Relaxed structures from a DFT study of Pd on Mo's site at the 1/2⟨111⟩ edge dislocation in Mo (Im-3m)

They can include metastable forms and reference structures, such as a clean host or a free molecule. Learned potentials proposed many of the starting structures, and made any amorphous part.

The defect in the dipole's cell (Mo608Pd), relaxed in PBEsol with the first 428 atoms held:
609
Lattice="39.4671 0 0 0.48 30.9928 -2.5555 0 0 7.6665" pbc="T T T"
Mo 0.737 15.525 -1.279
Mo 19.166 15.548 -1.276
Mo 3.352 15.666 -1.283
Mo 16.553 15.688 -1.271
Mo 5.978 15.79 -1.285
Mo 13.926 15.808 -1.269
Mo 8.623 15.868 -1.281
Mo 11.278 15.875 -1.274
Mo 19.305 20.083 -1.265
Mo 3.249 20.169 -1.292
Mo 16.651 20.191 -1.264
Mo 5.921 20.255 -1.288
Mo 8.605 20.305 -1.281
Mo 11.294 20.31 -1.274
Mo 13.979 20.27 -1.267
Mo 19.516 24.539 -1.283
Mo 3.116 24.606 -1.279
Mo 16.776 24.633 -1.279
Mo 5.853 24.684 -1.278
Mo 8.585 24.732 -1.278
Mo 11.314 24.739 -1.277
Mo 14.043 24.704 -1.277
Mo 39.632 28.833 -1.274
Mo 19.711 28.874 -1.284
Mo 2.982 28.958 -1.275
Mo 16.897 29.002 -1.282
Mo 5.782 29.067 -1.276
Mo 8.563 29.141 -1.276
Mo 14.105 29.103 -1.283
Mo 11.332 29.156 -1.281
Mo 7.921 9.15 -0.061
Mo 0.536 0.027 -0.001
Mo 17.433 0.123 -0.001
Mo 3.369 0.162 -0.002
Mo 6.193 0.287 -0.003
Mo 14.602 0.259 -0.001
Mo 8.998 0.365 -0.001
Mo 11.792 0.355 -0.001
Mo 26 4.092 0.002
Mo 28.751 4.053 -0.001
Mo 31.499 4.063 -0.003
Mo 34.255 4.121 -0.004
Mo 23.237 4.174 0.003
Mo 37.024 4.211 -0.005
Mo 0.342 4.321 -0.009
Mo 20.457 4.281 0.006
Mo 3.151 4.448 -0.015
Mo 17.654 4.41 0.012
Mo 6.005 4.602 -0.018
Mo 14.806 4.567 0.015
Mo 11.882 4.737 0
Mo 8.942 4.756 -0.001
Mo 26.061 8.509 -0.007
Mo 28.769 8.474 -0.003
Mo 31.477 8.481 0.001
Mo 34.185 8.527 0.005
Mo 23.36 8.578 -0.009
Mo 36.887 8.604 0.007
Mo 20.668 8.673 -0.008
Mo 39.581 8.703 0.005
Mo 2.783 8.817 0
Mo 17.996 8.785 -0.003
Mo 15.368 8.926 0.015
Mo 5.402 8.957 -0.021
Mo 10.372 9.237 0.008
Mo 23.472 13.054 -0.015
Mo 20.845 13.179 -0.012
Mo 39.395 13.207 0.009
Mo 2.541 13.349 0.006
Mo 18.233 13.32 -0.008
Mo 5.145 13.5 0.004
Mo 15.631 13.474 -0.004
Mo 7.76 13.626 0.002
Mo 13.021 13.609 -0.001
Mo 10.391 13.67 0
Mo 2.426 17.883 -0.013
Mo 18.353 17.864 0.012
Mo 5.066 17.995 -0.012
Mo 15.719 17.981 0.014
Mo 7.724 18.072 -0.007
Mo 10.396 18.096 0.002
Mo 13.065 18.064 0.01
Mo 2.286 22.367 -0.008
Mo 15.813 22.448 0.007
Mo 18.508 22.36 0.006
Mo 4.986 22.452 -0.007
Mo 7.693 22.509 -0.004
Mo 10.401 22.529 0.001
Mo 13.109 22.507 0.004
Mo 2.124 26.756 0.004
Mo 18.688 26.756 -0.007
Mo 4.898 26.854 0.002
Mo 7.657 26.924 0.001
Mo 10.407 26.95 0
Mo 13.156 26.926 -0.003
Mo 15.914 26.857 -0.004
Mo 24.531 30.783 -0.001
Mo 21.696 30.924 -0.001
Mo 38.594 30.931 -0.001
Mo 12.836 9.119 0.058
Mo 4.847 6.682 1.25
Mo 7.726 6.818 1.226
Mo 30.587 1.847 1.276
Mo 25.041 1.926 1.281
Mo 27.819 1.855 1.279
Mo 33.362 1.905 1.274
Mo 22.242 2.038 1.281
Mo 36.157 2.006 1.274
Mo 38.969 2.127 1.272
Mo 19.421 2.17 1.283
Mo 2.33 2.26 1.269
Mo 16.58 2.319 1.285
Mo 5.179 2.408 1.269
Mo 8.033 2.543 1.271
Mo 13.721 2.477 1.281
Mo 10.875 2.571 1.279
Mo 25.12 6.316 1.276
Mo 27.85 6.268 1.276
Mo 30.578 6.262 1.276
Mo 33.309 6.298 1.277
Mo 22.385 6.396 1.278
Mo 36.044 6.367 1.277
Mo 19.643 6.496 1.283
Mo 38.785 6.46 1.275
Mo 2.066 6.567 1.267
Mo 16.886 6.612 1.296
Mo 14.068 6.742 1.31
Mo 11.056 6.852 1.3
Mo 27.882 10.699 1.27
Mo 30.571 10.69 1.277
Mo 33.258 10.725 1.284
Mo 22.534 10.842 1.262
Mo 25.2 10.752 1.264
Mo 35.934 10.801 1.29
Mo 38.594 10.906 1.29
Mo 1.764 11.03 1.288
Mo 19.887 10.957 1.265
Mo 17.268 11.093 1.27
Mo 4.369 11.178 1.281
Mo 14.681 11.264 1.281
Mo 6.945 11.353 1.271
Mo 12.107 11.42 1.286
Mo 9.524 11.462 1.274
Mo 20.036 15.499 1.276
Mo 1.608 15.573 1.275
Mo 17.425 15.642 1.284
Mo 4.225 15.71 1.271
Mo 6.857 15.822 1.271
Mo 14.804 15.772 1.287
Mo 9.509 15.879 1.276
Mo 12.163 15.86 1.284
Mo 4.138 20.201 1.263
Mo 14.872 20.248 1.29
Mo 17.538 20.157 1.291
Mo 6.814 20.276 1.27
Mo 9.502 20.311 1.276
Mo 12.19 20.302 1.284
Mo 4.029 24.635 1.277
Mo 17.689 24.604 1.276
Mo 6.765 24.704 1.276
Mo 9.495 24.739 1.278
Mo 12.223 24.732 1.278
Mo 14.953 24.684 1.278
Mo 20.653 28.828 1.27
Mo 1.106 28.876 1.282
Mo 3.917 28.997 1.28
Mo 17.833 28.961 1.272
Mo 6.712 29.097 1.28
Mo 12.255 29.145 1.275
Mo 15.033 29.074 1.272
Mo 9.486 29.154 1.278
Mo 37.95 4.246 2.55
Mo 1.275 4.361 2.545
Mo 4.096 4.495 2.539
Mo 6.971 4.659 2.537
Mo 26.964 8.493 2.55
Mo 21.564 8.639 2.547
Mo 24.26 8.552 2.547
Mo 6.254 9.014 2.521
Mo 8.748 9.203 2.507
Mo 21.718 13.135 2.542
Mo 19.102 13.271 2.546
Mo 3.303 17.923 2.542
Mo 5.95 18.025 2.544
Mo 3.185 22.398 2.547
Mo 5.887 22.475 2.549
Mo 19.617 26.718 2.547
Mo 1.48 0.072 2.554
Mo 18.378 0.075 2.554
Mo 4.312 0.206 2.554
Mo 15.544 0.216 2.554
Mo 7.13 0.321 2.553
Mo 12.727 0.331 2.556
Mo 9.93 0.373 2.554
Mo 24.16 4.143 2.558
Mo 26.917 4.074 2.557
Mo 29.666 4.051 2.554
Mo 32.417 4.078 2.552
Mo 35.176 4.148 2.552
Mo 21.386 4.243 2.561
Mo 18.592 4.365 2.566
Mo 15.761 4.51 2.57
Mo 12.871 4.684 2.567
Mo 9.923 4.78 2.555
Mo 29.671 8.472 2.554
Mo 32.38 8.492 2.558
Mo 35.087 8.55 2.561
Mo 37.787 8.635 2.562
Mo 1.008 8.739 2.56
Mo 18.882 8.746 2.551
Mo 3.665 8.86 2.552
Mo 16.235 8.876 2.562
Mo 13.665 9.045 2.599
Mo 11.18 9.222 2.593
Mo 37.646 13.12 2.566
Mo 0.801 13.253 2.564
Mo 3.409 13.399 2.561
Mo 16.498 13.422 2.551
Mo 6.015 13.547 2.559
Mo 13.892 13.569 2.553
Mo 8.635 13.652 2.557
Mo 11.269 13.661 2.556
Mo 19.227 17.82 2.566
Mo 16.6 17.945 2.569
Mo 13.952 18.041 2.567
Mo 8.614 18.086 2.55
Mo 11.287 18.092 2.56
Mo 19.405 22.326 2.561
Mo 16.712 22.421 2.562
Mo 8.596 22.52 2.553
Mo 11.304 22.526 2.557
Mo 14.012 22.491 2.56
Mo 3.05 26.791 2.558
Mo 16.837 26.826 2.55
Mo 5.819 26.882 2.557
Mo 8.574 26.938 2.556
Mo 11.323 26.948 2.554
Mo 14.074 26.907 2.552
Mo 36.706 30.841 2.555
Mo 22.642 30.876 2.555
Mo 39.539 30.976 2.555
Mo 28.742 1.844 3.833
Mo 25.969 1.896 3.836
Mo 31.511 1.86 3.83
Mo 34.292 1.935 3.829
Mo 23.177 1.997 3.836
Mo 37.092 2.045 3.829
Mo 20.364 2.124 3.837
Mo 0.443 2.17 3.827
Mo 3.277 2.308 3.824
Mo 17.53 2.267 3.84
Mo 14.674 2.425 3.839
Mo 6.132 2.458 3.825
Mo 8.98 2.568 3.826
Mo 11.822 2.555 3.837
Mo 26.031 6.296 3.831
Mo 28.759 6.262 3.831
Mo 31.488 6.269 3.831
Mo 34.22 6.318 3.832
Mo 23.297 6.366 3.832
Mo 36.957 6.397 3.832
Mo 0.233 6.494 3.828
Mo 20.558 6.461 3.835
Mo 2.987 6.605 3.816
Mo 17.809 6.572 3.845
Mo 5.788 6.724 3.801
Mo 8.73 6.847 3.791
Mo 26.093 10.73 3.821
Mo 28.778 10.691 3.827
Mo 31.467 10.697 3.834
Mo 34.152 10.747 3.842
Mo 23.421 10.809 3.817
Mo 36.823 10.834 3.845
Mo 20.767 10.916 3.819
Mo 39.476 10.945 3.845
Mo 18.138 11.045 3.824
Mo 2.636 11.076 3.842
Mo 5.231 11.236 3.833
Mo 15.54 11.203 3.832
Mo 7.805 11.399 3.826
Mo 12.967 11.376 3.841
Mo 10.387 11.468 3.835
Mo 20.905 15.451 3.829
Mo 2.48 15.62 3.828
Mo 18.296 15.595 3.837
Mo 15.679 15.732 3.841
Mo 5.101 15.752 3.825
Mo 7.739 15.848 3.828
Mo 13.045 15.837 3.841
Mo 10.394 15.881 3.835
Mo 2.362 20.134 3.819
Mo 18.423 20.121 3.846
Mo 5.028 20.23 3.821
Mo 15.762 20.221 3.846
Mo 7.709 20.293 3.827
Mo 10.398 20.313 3.834
Mo 13.085 20.288 3.841
Mo 2.202 24.575 3.833
Mo 18.602 24.572 3.83
Mo 4.942 24.661 3.832
Mo 7.675 24.72 3.832
Mo 10.405 24.741 3.833
Mo 13.133 24.72 3.833
Mo 15.864 24.66 3.832
Mo 21.598 28.781 3.825
Mo 2.045 28.918 3.836
Mo 18.771 28.919 3.827
Mo 4.851 29.034 3.835
Mo 15.964 29.04 3.828
Mo 7.638 29.122 3.835
Mo 13.179 29.128 3.829
Mo 10.409 29.159 3.832
Mo 15.018 6.695 3.86
Mo 12.106 6.833 3.881
Mo 19.324 0.027 5.11
Mo 2.425 0.117 5.11
Mo 5.254 0.248 5.109
Mo 16.488 0.17 5.109
Mo 8.065 0.348 5.109
Mo 13.663 0.298 5.111
Mo 10.86 0.369 5.109
Mo 25.081 4.116 5.113
Mo 27.834 4.061 5.111
Mo 30.582 4.054 5.108
Mo 33.335 4.097 5.107
Mo 22.313 4.207 5.115
Mo 36.099 4.179 5.106
Mo 19.526 4.322 5.119
Mo 38.878 4.283 5.103
Mo 2.211 4.403 5.099
Mo 5.047 4.546 5.093
Mo 16.71 4.458 5.126
Mo 13.843 4.626 5.127
Mo 7.948 4.712 5.099
Mo 10.895 4.772 5.108
Mo 25.16 8.528 5.103
Mo 27.866 8.482 5.106
Mo 30.574 8.474 5.11
Mo 33.283 8.508 5.114
Mo 22.462 8.607 5.102
Mo 35.988 8.576 5.117
Mo 19.774 8.708 5.104
Mo 38.685 8.668 5.117
Mo 1.898 8.776 5.114
Mo 17.114 8.829 5.112
Mo 4.54 8.907 5.101
Mo 14.512 8.981 5.139
Mo 7.095 9.082 5.061
Mo 9.574 9.234 5.087
Mo 22.594 13.093 5.096
Mo 19.972 13.224 5.099
Mo 38.521 13.163 5.121
Mo 1.672 13.3 5.119
Mo 4.277 13.45 5.115
Mo 17.365 13.37 5.104
Mo 14.762 13.523 5.107
Mo 6.886 13.59 5.114
Mo 12.146 13.64 5.111
Mo 9.513 13.667 5.112
Mo 1.55 17.84 5.099
Mo 20.099 17.774 5.12
Mo 17.478 17.906 5.124
Mo 4.184 17.96 5.098
Mo 14.837 18.013 5.123
Mo 6.836 18.051 5.101
Mo 9.504 18.094 5.109
Mo 12.177 18.081 5.118
Mo 4.085 22.426 5.103
Mo 17.611 22.392 5.118
Mo 6.79 22.494 5.105
Mo 9.499 22.527 5.11
Mo 12.207 22.519 5.113
Mo 14.913 22.471 5.117
Mo 1.196 26.72 5.116
Mo 20.548 26.677 5.101
Mo 3.974 26.824 5.113
Mo 17.761 26.792 5.105
Mo 6.739 26.905 5.112
Mo 9.491 26.947 5.111
Mo 12.239 26.94 5.108
Mo 14.993 26.884 5.107
Mo 23.587 30.829 5.11
Mo 37.65 30.886 5.111
Mo 20.75 30.972 5.11
Mo 12.011 9.179 5.168
Mo 6.746 6.771 6.35
Mo 29.665 1.842 6.388
Mo 26.895 1.872 6.391
Mo 32.435 1.88 6.385
Mo 24.11 1.959 6.391
Mo 35.223 1.969 6.385
Mo 21.304 2.08 6.392
Mo 38.03 2.085 6.383
Mo 1.385 2.214 6.382
Mo 18.477 2.218 6.394
Mo 4.227 2.357 6.38
Mo 15.628 2.372 6.396
Mo 7.084 2.505 6.384
Mo 12.77 2.521 6.391
Mo 9.927 2.575 6.386
Mo 24.209 6.34 6.387
Mo 26.94 6.28 6.386
Mo 29.668 6.26 6.387
Mo 32.398 6.281 6.387
Mo 35.132 6.341 6.387
Mo 21.472 6.427 6.389
Mo 37.871 6.428 6.387
Mo 1.149 6.53 6.381
Mo 18.727 6.533 6.397
Mo 3.913 6.644 6.367
Mo 15.956 6.653 6.412
Mo 13.098 6.794 6.433
Mo 9.837 6.851 6.375
Mo 26.987 10.712 6.378
Mo 29.674 10.688 6.385
Mo 32.363 10.709 6.392
Mo 24.31 10.779 6.374
Mo 35.044 10.772 6.399
Mo 21.649 10.878 6.373
Mo 37.71 10.868 6.401
Mo 0.888 10.987 6.401
Mo 19.011 11 6.377
Mo 3.505 11.125 6.396
Mo 16.403 11.146 6.383
Mo 6.089 11.297 6.385
Mo 13.826 11.325 6.396
Mo 8.665 11.438 6.381
Mo 11.248 11.452 6.396
Mo 29.685 19.515 -1.267
Mo 27.118 19.643 -1.302
Mo 32.264 19.618 -1.284
Mo 24.544 19.808 -1.281
Mo 34.851 19.757 -1.269
Mo 37.443 19.923 -1.283
Mo 21.938 19.954 -1.272
Mo 0.599 20.056 -1.29
Mo 31.282 24.073 -1.256
Mo 27.888 24.179 -1.34
Mo 25.034 24.313 -1.311
Mo 22.258 24.427 -1.293
Mo 37.085 24.4 -1.258
Mo 39.841 24.51 -1.273
Mo 28.251 28.442 -1.287
Mo 31.084 28.418 -1.275
Mo 33.928 28.529 -1.273
Mo 25.393 28.583 -1.286
Mo 22.54 28.735 -1.287
Mo 36.79 28.692 -1.271
Mo 34.283 24.286 -1.227
Mo 28.936 21.79 -0.145
Mo 28.784 12.911 -0.007
Mo 31.456 12.916 0.003
Mo 26.119 12.961 -0.014
Mo 34.121 12.975 0.01
Mo 36.768 13.078 0.012
Mo 28.802 17.336 0.002
Mo 26.188 17.446 -0.003
Mo 31.442 17.35 0
Mo 34.056 17.458 -0.004
Mo 23.58 17.583 0.001
Mo 36.667 17.598 -0.002
Mo 20.973 17.729 0.007
Mo 39.273 17.748 -0.009
Mo 26.438 21.976 -0.049
Mo 23.844 22.128 -0.012
Mo 36.417 22.141 0.01
Mo 21.192 22.251 0.002
Mo 39.069 22.265 -0.003
Mo 30.137 26.19 -0.01
Mo 27.182 26.334 -0.02
Mo 33.064 26.311 0.016
Mo 24.299 26.499 -0.022
Mo 35.972 26.507 0.02
Mo 21.478 26.636 -0.013
Mo 38.797 26.643 0.01
Mo 30.144 30.622 -0.002
Mo 27.349 30.671 -0.004
Mo 32.938 30.672 0.001
Mo 35.757 30.792 0.001
Mo 31.364 21.786 0.098
Mo 33.831 21.98 0.057
Mo 28.949 24.132 1.221
Mo 25.986 24.271 1.236
Mo 27.909 15.144 1.271
Mo 30.564 15.122 1.277
Mo 25.27 15.234 1.268
Mo 33.216 15.175 1.284
Mo 35.847 15.289 1.284
Mo 22.649 15.36 1.271
Mo 38.465 15.427 1.28
Mo 30.558 19.531 1.279
Mo 27.981 19.606 1.26
Mo 33.137 19.649 1.291
Mo 25.406 19.75 1.268
Mo 35.71 19.818 1.28
Mo 22.812 19.909 1.282
Mo 20.188 20.042 1.288
Mo 38.314 19.97 1.269
Mo 1.479 20.096 1.264
Mo 32.319 24.155 1.335
Mo 35.219 24.32 1.312
Mo 23.18 24.387 1.255
Mo 38.007 24.437 1.292
Mo 1.288 24.544 1.279
Mo 20.429 24.502 1.27
Mo 29.199 28.421 1.27
Mo 32.028 28.443 1.283
Mo 26.349 28.531 1.27
Mo 34.881 28.583 1.283
Mo 23.489 28.686 1.267
Mo 37.74 28.742 1.285
Mo 27.007 12.939 2.543
Mo 24.354 13.022 2.541
Mo 0.678 17.794 2.545
Mo 29.728 21.778 2.496
Mo 27.268 21.906 2.475
Mo 24.716 22.082 2.535
Mo 0.494 22.3 2.549
Mo 28.172 26.27 2.539
Mo 25.25 26.449 2.532
Mo 22.414 26.591 2.539
Mo 29.676 12.906 2.553
Mo 32.348 12.929 2.561
Mo 35.007 13.005 2.567
Mo 29.682 17.338 2.554
Mo 27.062 17.41 2.555
Mo 32.321 17.361 2.551
Mo 24.449 17.534 2.554
Mo 34.93 17.5 2.554
Mo 37.535 17.649 2.551
Mo 21.844 17.682 2.561
Mo 34.68 22.038 2.585
Mo 22.08 22.214 2.553
Mo 37.298 22.185 2.558
Mo 31.105 26.203 2.562
Mo 34.049 26.386 2.574
Mo 36.917 26.555 2.572
Mo 39.731 26.683 2.563
Mo 28.284 30.644 2.552
Mo 31.075 30.628 2.554
Mo 25.472 30.743 2.553
Mo 33.876 30.708 2.557
Mo 32.164 21.834 2.705
Mo 28.793 15.13 3.826
Mo 31.448 15.135 3.836
Mo 26.147 15.199 3.823
Mo 34.096 15.21 3.841
Mo 23.521 15.316 3.825
Mo 36.721 15.334 3.838
Mo 39.336 15.476 3.834
Mo 31.431 19.539 3.821
Mo 28.851 19.58 3.837
Mo 26.264 19.693 3.818
Mo 33.999 19.696 3.85
Mo 23.679 19.861 3.833
Mo 36.576 19.873 3.83
Mo 21.064 19.998 3.842
Mo 39.19 20.014 3.822
Mo 30.039 24.089 3.814
Mo 26.943 24.237 3.771
Mo 24.107 24.349 3.805
Mo 21.343 24.465 3.823
Mo 38.927 24.475 3.841
Mo 30.142 28.412 3.83
Mo 27.3 28.484 3.825
Mo 32.976 28.478 3.839
Mo 24.44 28.635 3.823
Mo 35.838 28.64 3.839
Mo 38.686 28.788 3.839
Mo 33.334 24.213 3.892
Mo 36.161 24.361 3.858
Mo 28.048 21.875 5.003
Mo 27.895 12.923 5.102
Mo 30.567 12.908 5.111
Mo 25.236 12.99 5.096
Mo 33.235 12.95 5.119
Mo 35.888 13.041 5.123
Mo 30.562 17.332 5.109
Mo 27.929 17.368 5.105
Mo 33.191 17.406 5.114
Mo 25.316 17.488 5.109
Mo 35.8 17.547 5.11
Mo 22.712 17.633 5.114
Mo 38.403 17.7 5.104
Pd 30.556 21.716 5.131
Mo 25.57 22.03 5.078
Mo 35.562 22.09 5.13
Mo 22.964 22.172 5.106
Mo 38.182 22.226 5.109
Mo 1.389 22.334 5.105
Mo 20.301 22.288 5.114
Mo 29.155 26.212 5.105
Mo 32.088 26.241 5.12
Mo 26.211 26.394 5.084
Mo 35.013 26.45 5.131
Mo 23.354 26.546 5.092
Mo 37.86 26.6 5.124
Mo 29.216 30.628 5.108
Mo 32.005 30.645 5.111
Mo 26.412 30.703 5.108
Mo 34.814 30.748 5.112
Mo 33.06 21.937 5.208
Mo 29.68 15.124 6.385
Mo 27.027 15.17 6.379
Mo 32.334 15.152 6.394
Mo 34.974 15.247 6.397
Mo 24.395 15.273 6.38
Mo 21.778 15.406 6.383
Mo 37.593 15.381 6.393
